Relaxed structures: Pca21 HfO2(110) on Aea2 Si2CN4(100)

2 cells of HfO2(110) on 2 of Si2CN4(100), with [001] along [001]; the film is strained by −3.8% and −4.0% in the plane and +3.0% along its normal. The learned potential PET-MAD placed the film on the substrate, for up to three pairs of terminations. DFT then relaxed up to 6 Å on each side of the interface, with the rest of the substrate held and the rest of the film rigid, and the same atoms of each slab alone.

The strained slab of Pca21 HfO2(110) alone (40 Hf and 80 O atoms), relaxed in r2SCAN+rVV10:
120
Lattice="4.8351 0 0 0 13.9368 0 0 0 32" pbc="T T F"
O 4.023 11.073 7.09
O 1.186 0.556 7.741
O 1.182 7.794 7.72
O 3.094 3.267 7.767
O 3.651 0.576 7.856
O 3.623 7.894 7.878
Hf 4.819 12.772 7.95
Hf 4.817 9.542 8.063
Hf 4.768 2.249 8.168
Hf 4.828 6.212 8.156
O 1.347 11.157 8.181
O 0.678 4.285 8.323
O 3.022 5.778 8.995
O 3.433 12.583 9.348
Hf 2.413 0.524 9.452
Hf 2.383 3.932 9.532
Hf 2.398 7.733 9.512
O 3.554 9.59 9.762
O 1.163 2.172 9.881
O 0.92 13.094 9.936
O 3.631 2.249 9.954
O 0.606 6.596 9.966
O 1.087 9.272 9.976
Hf 2.201 11.157 9.955
O 1.138 4.319 11.398
O 3.034 7.132 11.402
O 2.981 0.069 11.486
O 3.509 4.413 11.494
O 1.067 11.227 11.596
Hf 4.757 2.675 11.668
Hf 4.678 9.578 11.709
O 3.506 11.367 11.667
Hf 4.754 6 11.829
Hf 4.735 13.015 11.81
O 0.568 0.917 12.369
O 0.556 7.873 12.437
O 2.912 9.291 12.746
O 2.96 2.348 12.758
Hf 2.336 4.194 13.355
Hf 2.336 11.163 13.355
Hf 2.316 0.598 13.501
Hf 2.316 7.567 13.501
O 1.098 5.824 13.648
O 1.098 12.793 13.648
O 0.475 3.246 13.685
O 3.547 5.909 13.712
O 0.475 10.214 13.685
O 3.547 12.877 13.712
O 1.13 0.968 15.196
O 2.892 3.631 15.222
O 1.13 7.937 15.196
O 2.892 10.599 15.222
O 3.514 1.053 15.261
O 3.514 8.021 15.261
Hf 4.734 6.277 15.408
Hf 4.734 13.246 15.408
Hf 4.752 2.684 15.551
Hf 4.752 9.652 15.551
O 0.513 4.544 16.168
O 0.513 11.512 16.168
O 2.932 5.957 16.467
O 2.932 12.925 16.467
Hf 2.336 0.852 17.083
Hf 2.336 7.82 17.083
Hf 2.316 4.224 17.228
Hf 2.316 11.192 17.228
O 1.098 2.482 17.375
O 3.547 2.566 17.44
O 0.475 6.871 17.413
O 1.098 9.45 17.375
O 3.547 9.534 17.44
O 0.475 13.84 17.413
O 2.892 0.288 18.949
O 1.13 4.594 18.924
O 2.892 7.256 18.949
O 1.13 11.562 18.924
O 3.514 4.678 18.988
O 3.514 11.647 18.988
Hf 4.734 2.934 19.136
Hf 4.734 9.903 19.136
Hf 4.752 6.31 19.278
Hf 4.752 13.278 19.278
O 0.513 1.201 19.896
O 0.513 8.17 19.896
O 2.946 2.622 20.207
O 2.946 9.59 20.207
Hf 2.314 4.499 20.769
Hf 2.314 11.467 20.769
Hf 2.332 0.86 20.919
Hf 2.332 7.829 20.919
O 0.501 3.498 21.145
O 1.093 6.12 21.093
O 0.501 10.466 21.145
O 1.093 13.088 21.093
O 3.547 6.176 21.198
O 3.547 13.145 21.198
O 1.161 1.26 22.639
O 1.161 8.228 22.639
O 3.515 1.292 22.701
O 2.962 3.981 22.659
O 3.515 8.261 22.701
O 2.962 10.949 22.659
Hf 4.768 6.57 23.005
Hf 4.768 13.539 23.005
Hf 4.755 2.926 23.058
Hf 4.755 9.894 23.058
O 0.618 4.787 23.478
O 0.618 11.756 23.478
O 3.185 6.241 24.349
O 3.185 13.21 24.349
Hf 2.296 1.186 24.417
Hf 2.296 8.155 24.417
Hf 2.339 4.407 24.483
Hf 2.339 11.375 24.483
O 0.746 0.071 24.84
O 1.104 2.791 24.755
O 0.746 7.039 24.84
O 1.104 9.76 24.755
O 3.522 2.858 24.9
O 3.522 9.826 24.9

The interface (14 C, 40 Hf, 56 N, 80 O and 28 Si atoms), relaxed in r2SCAN+rVV10:
218
Lattice="4.8351 0 0 0 13.9368 0 0 0 50.4" pbc="T T F"
N 4.102 2.68 6.552
N 1.685 9.649 6.552
N 1.886 0.836 6.977
Si 2.612 2.332 7.045
N 4.683 5.425 7.038
C 4.548 6.603 7.008
N 4.304 7.804 6.977
Si 0.195 9.3 7.045
N 2.265 12.393 7.038
C 2.13 13.571 7.008
Si 4.814 3.79 7.568
Si 2.396 10.758 7.568
N 1.663 3.497 7.844
N 4.08 10.465 7.844
N 4.098 3.741 9.183
N 1.68 10.709 9.183
Si 2.419 4.102 9.302
Si 0.001 11.07 9.302
N 2.147 5.763 9.486
N 4.565 12.732 9.486
C 2.201 6.93 9.785
C 4.618 13.898 9.785
N 4.607 1.131 10.071
N 2.189 8.1 10.071
Si 0.004 2.788 10.411
Si 2.422 9.756 10.411
N 1.672 3.189 10.57
N 4.089 10.158 10.57
N 4.098 3.167 11.921
N 1.681 10.136 11.921
Si 2.423 2.816 12.076
Si 0.005 9.784 12.076
N 2.144 1.196 12.46
N 4.561 8.164 12.46
C 2.175 0 12.601
C 4.593 6.968 12.601
N 4.561 5.772 12.742
N 2.144 12.741 12.742
Si 0.005 4.153 13.127
Si 2.423 11.121 13.127
N 1.681 3.801 13.281
N 4.098 10.769 13.281
N 4.098 3.801 14.645
N 1.681 10.769 14.645
Si 2.423 4.153 14.799
Si 0.005 11.121 14.799
N 2.144 5.772 15.184
N 4.561 12.741 15.184
C 4.593 0 15.325
C 2.175 6.968 15.325
N 4.561 1.196 15.466
N 2.144 8.164 15.466
Si 0.005 2.816 15.85
Si 2.423 9.784 15.85
N 1.681 3.167 16.005
N 4.098 10.136 16.005
N 4.098 3.167 17.368
N 1.681 10.136 17.368
Si 2.423 2.816 17.522
Si 0.005 9.784 17.522
N 2.144 1.196 17.907
N 4.561 8.164 17.907
C 2.175 0 18.048
C 4.593 6.968 18.048
N 4.561 5.772 18.189
N 2.144 12.741 18.189
Si 0.005 4.153 18.574
Si 2.423 11.121 18.574
N 1.681 3.801 18.728
N 4.098 10.769 18.728
N 4.107 3.749 20.096
N 1.677 10.734 20.073
Si 2.423 4.061 20.274
Si 4.829 11.021 20.272
N 4.624 1.079 20.638
N 2.137 8.054 20.608
C 2.164 6.854 20.691
C 4.603 13.813 20.712
N 2.12 5.651 20.784
N 4.518 12.611 20.793
Si 0.013 2.661 21.221
Si 2.408 9.633 21.17
N 1.688 3.003 21.426
N 4.088 9.914 21.367
N 0.083 7.54 22.728
N 1.604 9.922 22.678
N 2.386 0.676 22.833
N 4.103 2.865 22.769
Si 0.011 9.292 22.812
Si 2.436 2.436 22.882
C 2.593 13.513 23.246
C 0.04 6.473 23.263
N 2.83 12.415 23.764
N 4.742 5.404 23.872
Si 2.561 10.66 23.893
Si 0.137 3.637 24.076
N 3.94 9.722 24.129
N 1.662 2.934 24.302
O 4.053 3.585 25.418
O 2.01 10.719 25.42
Hf 3.744 5.828 26.024
O 4.74 7.613 25.983
Hf 2.997 12.634 26.144
O 1.696 0.356 26.248
O 4.107 0.428 26.18
Hf 2.857 2.042 26.186
Hf 3.429 9.19 26.207
O 2.395 7.383 26.268
O 4.406 11.255 26.505
O 0.777 5.377 26.677
O 4.13 2.367 27.846
O 1.721 2.562 27.752
O 3.275 4.948 27.786
Hf 0.985 7.524 27.82
Hf 0.548 0.705 27.945
O 4.458 9.136 27.939
O 2.038 9.464 27.876
O 2.24 12.143 27.872
Hf 0.472 4.164 28.232
Hf 0.621 10.963 28.236
O 4.686 12.915 28.618
O 2.68 7.338 29.016
O 2.348 0.444 29.072
O 0.369 6.028 29.095
Hf 2.998 2.262 29.717
Hf 3.148 9.177 29.753
Hf 3.139 5.652 29.897
Hf 3.041 12.644 29.862
O 0.032 1.29 30.038
O 1.823 3.996 29.953
O 4.276 10.906 29.983
O 4.258 3.866 30.122
O 0.191 8.371 30.128
O 1.854 10.96 30.083
O 2.514 1.7 31.593
O 4.277 6.006 31.567
O 1.893 6.091 31.632
O 2.514 8.669 31.593
O 4.277 12.975 31.567
O 1.893 13.059 31.632
Hf 0.672 4.347 31.78
Hf 0.672 11.315 31.78
Hf 0.655 0.753 31.922
Hf 0.655 7.722 31.922
O 0.058 2.614 32.539
O 0.058 9.582 32.539
O 2.475 4.027 32.838
O 2.475 10.995 32.838
Hf 3.071 5.89 33.454
Hf 3.071 12.858 33.454
Hf 3.091 2.293 33.599
Hf 3.091 9.262 33.599
O 4.309 0.551 33.746
O 4.309 7.52 33.746
O 1.86 0.635 33.811
O 0.096 4.941 33.784
O 1.86 7.604 33.811
O 0.096 11.909 33.784
O 4.277 2.663 35.295
O 2.514 5.326 35.32
O 4.277 9.632 35.295
O 2.514 12.294 35.32
O 1.893 2.748 35.359
O 1.893 9.716 35.359
Hf 0.672 1.004 35.507
Hf 0.672 7.972 35.507
Hf 0.655 4.379 35.649
Hf 0.655 11.348 35.649
O 0.058 6.239 36.267
O 0.058 13.208 36.267
O 2.475 0.684 36.566
O 2.475 7.652 36.566
Hf 3.071 2.547 37.181
Hf 3.071 9.515 37.181
Hf 3.091 5.919 37.327
Hf 3.091 12.887 37.327
O 0.096 1.598 37.511
O 4.309 4.177 37.474
O 1.86 4.261 37.539
O 0.096 8.566 37.511
O 4.309 11.145 37.474
O 1.86 11.229 37.539
O 4.279 6.285 39.027
O 4.279 13.254 39.027
O 2.52 1.971 39.056
O 1.881 6.37 39.079
O 2.52 8.939 39.056
O 1.881 13.338 39.079
Hf 0.681 4.609 39.212
Hf 0.681 11.577 39.212
Hf 0.664 1.065 39.366
Hf 0.664 8.034 39.366
O 0.077 2.909 40.061
O 0.077 9.877 40.061
O 2.513 4.277 40.248
O 2.513 11.246 40.248
Hf 3.062 6.152 40.886
Hf 3.062 13.12 40.886
O 4.274 0.853 41.222
Hf 3.091 2.633 41.217
O 0.179 5.287 41.215
O 4.274 7.822 41.222
Hf 3.091 9.601 41.217
O 0.179 12.256 41.215
O 1.86 0.896 41.293
O 1.86 7.864 41.293
O 2.614 5.454 42.675
O 2.614 12.423 42.675
Hf 0.612 1.288 42.847
Hf 0.612 8.256 42.847
O 4.324 2.981 42.856
O 4.324 9.949 42.856
O 1.884 2.861 42.95
Hf 0.789 4.756 42.986
O 1.884 9.83 42.95
Hf 0.789 11.724 42.986
O 0.402 6.554 43.853
O 0.402 13.522 43.853

The strained slab of Pca21 HfO2(110) alone (40 Hf and 80 O atoms), relaxed in r2SCAN+rVV10:
120
Lattice="4.8351 0 0 0 13.9368 0 0 0 32" pbc="T T F"
O 2.813 3.704 6.716
O 2.813 10.672 6.715
O 4.287 0.421 7.628
Hf 3.181 5.503 7.572
O 4.287 7.39 7.628
Hf 3.181 12.472 7.572
O 1.893 0.304 7.703
Hf 3.022 1.999 7.715
O 1.894 7.272 7.704
Hf 3.022 8.968 7.715
O 0.191 4.83 7.895
O 0.191 11.799 7.895
Hf 0.659 0.646 9.345
O 1.84 2.433 9.328
O 4.263 2.393 9.265
O 2.601 4.958 9.347
Hf 0.659 7.615 9.345
O 1.839 9.401 9.328
O 4.263 9.361 9.265
O 2.6 11.927 9.347
Hf 0.633 4.1 9.666
Hf 0.633 11.068 9.666
O 0.111 5.973 10.336
O 0.111 12.941 10.336
O 2.514 0.381 10.476
O 2.514 7.349 10.476
Hf 3.068 2.228 11.185
Hf 3.068 9.197 11.185
Hf 3.091 5.648 11.34
Hf 3.091 12.617 11.34
O 0.109 1.327 11.496
O 4.287 3.884 11.48
O 1.854 3.969 11.53
O 0.109 8.295 11.496
O 1.854 10.938 11.53
O 4.287 10.852 11.48
O 2.508 1.692 13.039
O 4.271 5.998 13.014
O 2.508 8.661 13.039
O 4.271 12.966 13.014
O 1.887 6.082 13.078
O 1.887 13.051 13.078
Hf 0.666 4.338 13.226
Hf 0.666 11.307 13.226
Hf 0.648 0.745 13.368
Hf 0.648 7.714 13.368
O 0.052 2.605 13.985
O 0.052 9.574 13.985
O 2.469 4.018 14.284
O 2.469 10.987 14.284
Hf 3.065 5.881 14.9
Hf 3.065 12.85 14.9
Hf 3.084 2.285 15.046
Hf 3.084 9.254 15.046
O 4.303 0.543 15.192
O 0.09 4.933 15.23
O 4.303 7.511 15.192
O 0.09 11.901 15.23
O 1.854 0.627 15.257
O 1.854 7.596 15.257
O 4.271 2.655 16.741
O 4.271 9.624 16.741
O 1.887 2.74 16.805
O 2.508 5.318 16.767
O 1.887 9.708 16.805
O 2.508 12.286 16.767
Hf 0.666 0.996 16.953
Hf 0.666 7.964 16.953
Hf 0.648 4.371 17.096
Hf 0.648 11.339 17.096
O 0.052 6.231 17.713
O 0.052 13.2 17.713
O 2.469 0.676 18.012
O 2.469 7.644 18.012
Hf 3.065 2.538 18.627
Hf 3.065 9.507 18.627
Hf 3.084 5.911 18.773
Hf 3.084 12.879 18.773
O 4.303 4.169 18.92
O 4.303 11.137 18.92
O 0.09 1.59 18.957
O 1.854 4.253 18.985
O 0.09 8.558 18.957
O 1.854 11.221 18.985
O 2.513 1.962 20.503
O 4.273 6.277 20.473
O 1.875 6.362 20.525
O 2.513 8.931 20.503
O 4.273 13.245 20.473
O 1.875 13.33 20.525
Hf 0.675 4.6 20.658
Hf 0.675 11.569 20.658
Hf 0.658 1.057 20.812
Hf 0.658 8.025 20.812
O 0.071 2.9 21.507
O 0.071 9.869 21.507
O 2.507 4.269 21.694
O 2.507 11.237 21.694
Hf 3.056 6.143 22.332
Hf 3.056 13.112 22.332
O 4.268 0.845 22.668
O 1.854 0.888 22.739
Hf 3.085 2.624 22.663
O 0.173 5.279 22.661
O 4.268 7.813 22.668
O 1.854 7.856 22.739
Hf 3.085 9.593 22.663
O 0.173 12.247 22.661
O 2.608 5.446 24.121
O 2.608 12.414 24.121
Hf 0.606 1.279 24.293
O 4.318 2.973 24.303
Hf 0.606 8.248 24.293
O 4.318 9.941 24.303
O 1.878 2.853 24.397
Hf 0.782 4.748 24.432
O 1.878 9.822 24.397
Hf 0.782 11.716 24.432
O 0.396 6.546 25.299
O 0.396 13.514 25.299
